Relaxed structures: Pm-3m ZrIr3(100) on Fm-3m MgO(100)

5 cells of ZrIr3(100) on 9 of MgO(100), with [02-1] along [011]; the film is strained by +0.7% and +0.7% in the plane and −0.5% along its normal. The learned potential PET-MAD placed the film on the substrate, for up to three pairs of terminations. DFT then relaxed up to 6 Å on each side of the interface, with the rest of the substrate held and the rest of the film rigid, and the same atoms of each slab alone.

The interface (45 Ir, 81 Mg, 81 O and 15 Zr atoms), relaxed in r2SCAN+rVV10:
222
Lattice="8.8772 0 0 0 8.8772 0 0 0 43.2" pbc="T T F"
Mg 2.956 0 7.087
Mg 5.915 0 7.087
Mg 8.875 0 7.087
O 1.477 1.479 7.071
O 4.436 1.479 7.071
O 7.396 1.479 7.071
Mg 2.956 2.959 7.087
Mg 5.915 2.959 7.087
Mg 8.875 2.959 7.087
O 1.477 4.438 7.071
O 4.436 4.438 7.071
O 7.396 4.438 7.071
Mg 2.956 5.918 7.087
Mg 5.915 5.918 7.087
Mg 8.875 5.918 7.087
O 1.477 7.397 7.071
O 4.436 7.397 7.071
O 7.396 7.397 7.071
O 2.956 -0.001 9.194
O 5.915 -0.001 9.194
O 8.874 -0.001 9.194
Mg 1.477 1.479 9.175
Mg 4.436 1.479 9.175
Mg 7.395 1.479 9.175
O 2.956 2.958 9.194
O 5.915 2.958 9.194
O 8.874 2.958 9.194
Mg 1.477 4.439 9.175
Mg 4.436 4.439 9.175
Mg 7.395 4.439 9.175
O 2.956 5.918 9.194
O 5.915 5.918 9.194
O 8.874 5.918 9.194
Mg 1.477 7.397 9.175
Mg 4.436 7.397 9.175
Mg 7.395 7.397 9.175
Mg 2.957 0 11.269
Mg 5.916 0 11.269
Mg 8.875 0 11.269
O 1.478 1.479 11.287
O 4.437 1.479 11.287
O 7.396 1.479 11.287
Mg 2.957 2.959 11.269
Mg 5.916 2.959 11.269
Mg 8.875 2.959 11.269
O 1.478 4.438 11.287
O 4.437 4.438 11.287
O 7.396 4.438 11.287
Mg 2.957 5.918 11.269
Mg 5.916 5.918 11.269
Mg 8.875 5.918 11.269
O 1.478 7.397 11.287
O 4.437 7.397 11.287
O 7.396 7.397 11.287
O 0 0 13.369
O 2.959 0 13.369
O 5.918 0 13.369
Mg 1.48 1.48 13.369
Mg 4.439 1.48 13.369
Mg 7.398 1.48 13.369
O 0 2.959 13.369
O 2.959 2.959 13.369
O 5.918 2.959 13.369
Mg 1.48 4.439 13.369
Mg 4.439 4.439 13.369
Mg 7.398 4.439 13.369
O 0 5.918 13.369
O 2.959 5.918 13.369
O 5.918 5.918 13.369
Mg 1.48 7.398 13.369
Mg 4.439 7.398 13.369
Mg 7.398 7.398 13.369
Mg 0 0 15.462
Mg 2.959 0 15.462
Mg 5.918 0 15.462
O 1.48 1.48 15.462
O 4.439 1.48 15.462
O 7.398 1.48 15.462
Mg 0 2.959 15.462
Mg 2.959 2.959 15.462
Mg 5.918 2.959 15.462
O 1.48 4.439 15.462
O 4.439 4.439 15.462
O 7.398 4.439 15.462
Mg 0 5.918 15.462
Mg 2.959 5.918 15.462
Mg 5.918 5.918 15.462
O 1.48 7.398 15.462
O 4.439 7.398 15.462
O 7.398 7.398 15.462
O 0 0 17.554
O 2.959 0 17.554
O 5.918 0 17.554
Mg 1.48 1.48 17.554
Mg 4.439 1.48 17.554
Mg 7.398 1.48 17.554
O 0 2.959 17.554
O 2.959 2.959 17.554
O 5.918 2.959 17.554
Mg 1.48 4.439 17.554
Mg 4.439 4.439 17.554
Mg 7.398 4.439 17.554
O 0 5.918 17.554
O 2.959 5.918 17.554
O 5.918 5.918 17.554
Mg 1.48 7.398 17.554
Mg 4.439 7.398 17.554
Mg 7.398 7.398 17.554
O 1.474 1.477 19.654
O 4.439 1.48 19.651
O 7.404 1.482 19.654
Mg 2.953 2.961 19.655
Mg 5.92 2.966 19.655
Mg 8.875 2.963 19.655
O 1.471 4.442 19.654
O 4.437 4.444 19.654
O 7.402 4.447 19.654
Mg 0.001 5.918 19.652
Mg 2.956 5.915 19.655
Mg 5.922 5.921 19.655
O 1.476 7.389 19.654
O 4.441 7.392 19.654
O 7.407 7.394 19.654
Mg 0.003 8.874 19.655
Mg 2.957 8.87 19.655
Mg 5.925 8.875 19.655
Mg 4.439 1.48 21.728
O 2.932 2.967 21.74
O 5.926 2.986 21.739
O 2.951 8.85 21.74
O 5.946 8.869 21.739
Mg 1.478 1.47 21.752
Mg 7.399 1.491 21.751
O 8.866 2.984 21.771
Mg 1.464 4.432 21.761
Mg 4.429 4.44 21.752
Mg 7.392 4.455 21.76
O 0.001 5.918 21.814
O 2.936 5.906 21.77
O 5.944 5.93 21.77
Mg 1.488 7.382 21.76
Mg 4.45 7.396 21.752
Mg 7.415 7.405 21.76
O 0.013 8.854 21.77
O 4.438 1.479 23.728
O 1.478 1.45 23.803
O 7.397 1.511 23.801
O 4.41 4.439 23.803
O 4.471 7.397 23.802
Mg 0.041 0.033 23.9
Mg 5.931 0.065 23.858
Mg 2.946 2.893 23.86
Mg 8.835 2.927 23.903
Mg 5.853 2.971 23.859
Mg 2.995 5.877 23.902
Mg 5.888 5.96 23.901
Mg 3.025 8.864 23.859
O 1.428 4.396 23.976
O 7.358 4.494 23.976
Mg 0.003 5.92 23.987
O 1.525 7.344 23.974
O 7.454 7.441 23.974
Ir 1.039 4.164 26.282
Ir 7.135 4.893 26.281
Ir 1.768 6.948 26.283
Ir 7.862 7.675 26.283
Ir 0.016 1.478 26.424
Ir 4.453 5.92 26.424
Ir 2.738 0.618 26.498
Ir 6.17 2.343 26.496
Ir 3.59 3.196 26.495
Ir 5.316 8.642 26.499
Ir 0.013 5.919 28.159
Ir 7.145 0.554 28.286
Ir 1.762 2.408 28.286
Zr 8.027 3.261 28.27
Ir 5.38 4.172 28.285
Zr 2.672 5.054 28.27
Zr 6.233 6.785 28.272
Ir 3.526 7.666 28.287
Zr 0.88 8.578 28.273
Zr 4.454 1.482 28.39
Ir 2.659 0.596 30.263
Ir 0.015 1.481 30.254
Ir 6.248 2.366 30.263
Ir 3.568 3.276 30.263
Ir 0.897 4.156 30.252
Ir 7.128 5.037 30.252
Ir 4.453 5.919 30.254
Ir 1.778 6.802 30.253
Ir 8.009 7.683 30.253
Ir 5.338 8.564 30.263
Ir 7.117 0.592 32.217
Zr 4.452 1.482 32.173
Ir 1.791 2.368 32.217
Zr 8.003 3.258 32.173
Ir 5.342 4.143 32.217
Zr 2.677 5.033 32.173
Ir 0.015 5.919 32.217
Zr 6.228 6.809 32.173
Ir 3.566 7.694 32.217
Zr 0.901 8.584 32.173
Ir 2.68 0.592 34.185
Ir 0.018 1.48 34.186
Ir 6.231 2.368 34.185
Ir 3.569 3.255 34.186
Ir 0.904 4.143 34.185
Ir 7.12 5.03 34.186
Ir 4.455 5.919 34.185
Ir 1.793 6.806 34.186
Ir 8.006 7.694 34.185
Ir 5.344 8.581 34.186
Ir 7.119 0.591 36.062
Zr 4.456 1.482 36.108
Ir 1.793 2.366 36.062
Zr 8.007 3.257 36.108
Ir 5.344 4.142 36.062
Zr 2.68 5.033 36.108
Ir 0.018 5.917 36.062
Zr 6.231 6.808 36.108
Ir 3.568 7.693 36.062
Zr 0.905 8.584 36.108

The strained slab of Pm-3m ZrIr3(100) alone (45 Ir and 15 Zr atoms), relaxed in r2SCAN+rVV10:
60
Lattice="8.8772 0 0 0 8.8772 0 0 0 23.04" pbc="T T F"
Ir 2.686 0.596 6.675
Ir 0.022 1.483 6.675
Ir 6.236 2.372 6.675
Ir 3.573 3.259 6.675
Ir 0.91 4.147 6.675
Ir 7.124 5.034 6.675
Ir 4.461 5.923 6.675
Ir 1.798 6.809 6.675
Ir 8.012 7.698 6.675
Ir 5.349 8.585 6.675
Ir 7.124 0.596 8.523
Zr 4.461 1.484 8.536
Ir 1.798 2.371 8.523
Zr 8.012 3.259 8.536
Ir 5.349 4.147 8.523
Zr 2.686 5.035 8.536
Ir 0.022 5.922 8.523
Zr 6.237 6.81 8.536
Ir 3.573 7.698 8.523
Zr 0.91 8.585 8.536
Ir 2.685 0.596 10.513
Ir 0.022 1.484 10.513
Ir 6.236 2.372 10.513
Ir 3.573 3.26 10.513
Ir 0.91 4.147 10.513
Ir 7.124 5.035 10.513
Ir 4.461 5.923 10.513
Ir 1.797 6.811 10.513
Ir 8.011 7.698 10.513
Ir 5.348 8.586 10.513
Zr 4.459 1.486 12.425
Zr 8.01 3.261 12.425
Zr 2.684 5.037 12.425
Zr 6.234 6.812 12.425
Zr 0.908 8.588 12.425
Ir 7.124 0.596 12.469
Ir 1.798 2.371 12.469
Ir 5.349 4.146 12.469
Ir 0.022 5.922 12.469
Ir 3.573 7.697 12.469
Ir 2.687 0.596 14.436
Ir 0.025 1.483 14.437
Ir 6.238 2.371 14.436
Ir 3.576 3.258 14.437
Ir 0.911 4.147 14.436
Ir 7.127 5.034 14.437
Ir 4.462 5.922 14.436
Ir 1.8 6.809 14.437
Ir 8.013 7.697 14.436
Ir 5.351 8.585 14.437
Ir 7.126 0.594 16.313
Ir 1.8 2.37 16.313
Ir 5.351 4.145 16.313
Ir 0.025 5.921 16.313
Ir 3.575 7.696 16.313
Zr 4.463 1.485 16.36
Zr 8.014 3.261 16.36
Zr 2.687 5.036 16.36
Zr 6.238 6.811 16.36
Zr 0.912 8.587 16.36

The interface (45 Ir, 81 Mg, 81 O and 15 Zr atoms), relaxed in r2SCAN+rVV10:
222
Lattice="8.8772 0 0 0 8.8772 0 0 0 43.2" pbc="T T F"
Mg 2.956 0 7.035
Mg 5.915 0 7.035
Mg 8.875 0 7.035
O 1.477 1.479 7.019
O 4.436 1.479 7.019
O 7.396 1.479 7.019
Mg 2.956 2.959 7.035
Mg 5.915 2.959 7.035
Mg 8.875 2.959 7.035
O 1.477 4.438 7.019
O 4.436 4.438 7.019
O 7.396 4.438 7.019
Mg 2.956 5.918 7.035
Mg 5.915 5.918 7.035
Mg 8.875 5.918 7.035
O 1.477 7.397 7.019
O 4.436 7.397 7.019
O 7.396 7.397 7.019
O 2.956 -0.001 9.142
O 5.915 -0.001 9.142
O 8.874 -0.001 9.142
Mg 1.477 1.479 9.123
Mg 4.436 1.479 9.123
Mg 7.395 1.479 9.123
O 2.956 2.958 9.142
O 5.915 2.958 9.142
O 8.874 2.958 9.142
Mg 1.477 4.439 9.123
Mg 4.436 4.439 9.123
Mg 7.395 4.439 9.123
O 2.956 5.918 9.142
O 5.915 5.918 9.142
O 8.874 5.918 9.142
Mg 1.477 7.397 9.123
Mg 4.436 7.397 9.123
Mg 7.395 7.397 9.123
Mg 2.957 0 11.217
Mg 5.916 0 11.217
Mg 8.875 0 11.217
O 1.478 1.479 11.235
O 4.437 1.479 11.235
O 7.396 1.479 11.235
Mg 2.957 2.959 11.217
Mg 5.916 2.959 11.217
Mg 8.875 2.959 11.217
O 1.478 4.438 11.235
O 4.437 4.438 11.235
O 7.396 4.438 11.235
Mg 2.957 5.918 11.217
Mg 5.916 5.918 11.217
Mg 8.875 5.918 11.217
O 1.478 7.397 11.235
O 4.437 7.397 11.235
O 7.396 7.397 11.235
O 0 0 13.318
O 2.959 0 13.318
O 5.918 0 13.318
Mg 1.48 1.48 13.318
Mg 4.439 1.48 13.318
Mg 7.398 1.48 13.318
O 0 2.959 13.318
O 2.959 2.959 13.318
O 5.918 2.959 13.318
Mg 1.48 4.439 13.318
Mg 4.439 4.439 13.318
Mg 7.398 4.439 13.318
O 0 5.918 13.318
O 2.959 5.918 13.318
O 5.918 5.918 13.318
Mg 1.48 7.398 13.318
Mg 4.439 7.398 13.318
Mg 7.398 7.398 13.318
Mg 0 0 15.41
Mg 2.959 0 15.41
Mg 5.918 0 15.41
O 1.48 1.48 15.41
O 4.439 1.48 15.41
O 7.398 1.48 15.41
Mg 0 2.959 15.41
Mg 2.959 2.959 15.41
Mg 5.918 2.959 15.41
O 1.48 4.439 15.41
O 4.439 4.439 15.41
O 7.398 4.439 15.41
Mg 0 5.918 15.41
Mg 2.959 5.918 15.41
Mg 5.918 5.918 15.41
O 1.48 7.398 15.41
O 4.439 7.398 15.41
O 7.398 7.398 15.41
O 0 0 17.502
O 2.959 0 17.502
O 5.918 0 17.502
Mg 1.48 1.48 17.502
Mg 4.439 1.48 17.502
Mg 7.398 1.48 17.502
O 0 2.959 17.502
O 2.959 2.959 17.502
O 5.918 2.959 17.502
Mg 1.48 4.439 17.502
Mg 4.439 4.439 17.502
Mg 7.398 4.439 17.502
O 0 5.918 17.502
O 2.959 5.918 17.502
O 5.918 5.918 17.502
Mg 1.48 7.398 17.502
Mg 4.439 7.398 17.502
Mg 7.398 7.398 17.502
Mg 5.928 0.003 19.604
O 1.474 1.471 19.598
O 4.448 1.474 19.599
O 7.406 1.475 19.608
Mg 2.959 2.959 19.587
Mg 5.927 2.959 19.608
Mg 8.87 2.96 19.608
O 1.471 4.445 19.599
O 4.445 4.447 19.6
O 7.391 4.446 19.608
Mg 2.961 5.926 19.608
Mg 5.916 5.928 19.604
Mg 8.869 5.916 19.603
O 1.475 7.389 19.608
O 4.445 7.405 19.609
O 7.398 7.397 19.604
Mg 0.002 8.868 19.603
Mg 2.959 8.869 19.608
O 2.957 2.959 21.616
O 5.959 0.01 21.725
Mg 1.479 1.459 21.68
Mg 4.457 1.479 21.682
Mg 7.43 1.494 21.731
O 5.947 2.96 21.715
O 8.851 2.965 21.714
Mg 1.463 4.441 21.681
Mg 7.366 4.429 21.728
Mg 4.441 4.453 21.684
O 2.963 5.945 21.718
O 8.841 5.91 21.731
O 5.911 5.955 21.731
Mg 1.494 7.366 21.727
Mg 4.429 7.431 21.732
Mg 7.4 7.398 21.703
O 0.012 8.837 21.725
O 2.957 8.849 21.714
Mg 2.953 2.952 23.611
O 1.508 1.462 23.698
O 4.449 1.512 23.698
O 1.466 4.406 23.704
O 4.403 4.444 23.704
Mg 5.998 0.101 23.816
Mg 8.809 5.828 23.829
Mg 5.821 5.995 23.828
Mg 0.094 8.806 23.819
Mg 2.969 0.079 23.918
Mg 0.079 2.952 23.902
Mg 5.837 2.961 23.924
Mg 2.959 5.834 23.909
O 7.405 7.401 23.875
O 7.545 1.447 23.955
O 7.249 4.489 23.996
O 1.447 7.25 23.987
O 4.49 7.548 23.968
Ir 7.435 7.42 26.218
Zr 8.178 1.28 26.416
Zr 6.737 4.666 26.39
Zr 1.304 6.705 26.394
Zr 4.691 8.141 26.409
Ir 2.133 0.374 26.638
Ir 0.409 3.852 26.616
Ir 3.883 5.591 26.63
Ir 5.626 2.1 26.651
Zr 3.026 2.982 26.693
Ir 6.56 0.252 28.357
Ir 7.458 2.985 28.403
Ir 8.342 5.698 28.352
Ir 5.733 6.524 28.355
Ir 3.007 7.417 28.404
Ir 0.287 8.307 28.355
Ir 3.903 1.153 28.462
Ir 1.188 2.093 28.462
Ir 4.841 3.876 28.46
Ir 2.119 4.806 28.46
Ir 2.113 0.32 30.397
Zr 8.32 1.189 30.395
Ir 5.675 2.081 30.396
Zr 3.013 2.982 30.396
Ir 0.352 3.88 30.397
Zr 6.584 4.772 30.395
Ir 3.913 5.642 30.396
Zr 1.22 6.55 30.395
Ir 7.451 7.418 30.38
Zr 4.804 8.286 30.395
Ir 6.563 0.317 32.332
Ir 3.901 1.205 32.332
Ir 1.237 2.092 32.332
Ir 7.452 2.981 32.332
Ir 4.788 3.868 32.332
Ir 2.125 4.756 32.332
Ir 8.339 5.643 32.332
Ir 5.676 6.532 32.332
Ir 3.013 7.418 32.332
Ir 0.35 8.307 32.332
Ir 2.125 0.317 34.326
Zr 8.34 1.207 34.285
Ir 5.676 2.092 34.326
Zr 3.014 2.983 34.285
Ir 0.35 3.867 34.326
Zr 6.565 4.758 34.285
Ir 3.901 5.643 34.326
Zr 1.239 6.534 34.285
Ir 7.452 7.418 34.326
Zr 4.79 8.309 34.285
Ir 6.568 0.314 36.148
Ir 3.903 1.204 36.149
Ir 1.242 2.089 36.148
Ir 7.454 2.979 36.149
Ir 4.793 3.865 36.148
Ir 2.127 4.755 36.149
Ir 8.344 5.64 36.148
Ir 5.678 6.53 36.149
Ir 3.017 7.415 36.148
Ir 0.352 8.306 36.149

The strained slab of Pm-3m ZrIr3(100) alone (45 Ir and 15 Zr atoms), relaxed in r2SCAN+rVV10:
60
Lattice="8.8772 0 0 0 8.8772 0 0 0 23.04" pbc="T T F"
Zr 8.361 1.214 6.726
Zr 3.034 2.99 6.726
Zr 6.585 4.765 6.726
Zr 1.259 6.541 6.726
Zr 4.81 8.316 6.726
Ir 2.147 0.326 6.777
Ir 5.698 2.101 6.777
Ir 0.371 3.877 6.777
Ir 3.922 5.652 6.777
Ir 7.473 7.428 6.777
Ir 6.585 0.326 8.622
Ir 3.922 1.214 8.622
Ir 1.259 2.101 8.622
Ir 7.473 2.989 8.622
Ir 4.81 3.877 8.622
Ir 2.147 4.765 8.622
Ir 8.361 5.652 8.622
Ir 5.697 6.54 8.622
Ir 3.034 7.428 8.622
Ir 0.371 8.316 8.622
Ir 2.147 0.326 10.604
Zr 8.361 1.214 10.612
Ir 5.698 2.102 10.604
Zr 3.034 2.99 10.612
Ir 0.371 3.877 10.604
Zr 6.585 4.765 10.612
Ir 3.922 5.652 10.604
Zr 1.259 6.54 10.612
Ir 7.473 7.428 10.604
Zr 4.81 8.316 10.612
Ir 6.585 0.326 12.541
Ir 3.922 1.214 12.542
Ir 1.259 2.101 12.541
Ir 7.473 2.99 12.542
Ir 4.809 3.876 12.541
Ir 2.147 4.765 12.542
Ir 8.36 5.652 12.541
Ir 5.698 6.541 12.542
Ir 3.034 7.427 12.541
Ir 0.371 8.316 12.542
Ir 2.147 0.326 14.536
Zr 8.362 1.216 14.495
Ir 5.698 2.101 14.536
Zr 3.035 2.992 14.495
Ir 0.371 3.876 14.536
Zr 6.586 4.767 14.495
Ir 3.922 5.652 14.536
Zr 1.26 6.543 14.495
Ir 7.473 7.427 14.536
Zr 4.811 8.318 14.495
Ir 6.59 0.323 16.358
Ir 3.924 1.213 16.359
Ir 1.263 2.098 16.358
Ir 7.475 2.988 16.359
Ir 4.814 3.873 16.358
Ir 2.149 4.764 16.359
Ir 8.365 5.649 16.358
Ir 5.699 6.539 16.359
Ir 3.039 7.424 16.358
Ir 0.373 8.315 16.359
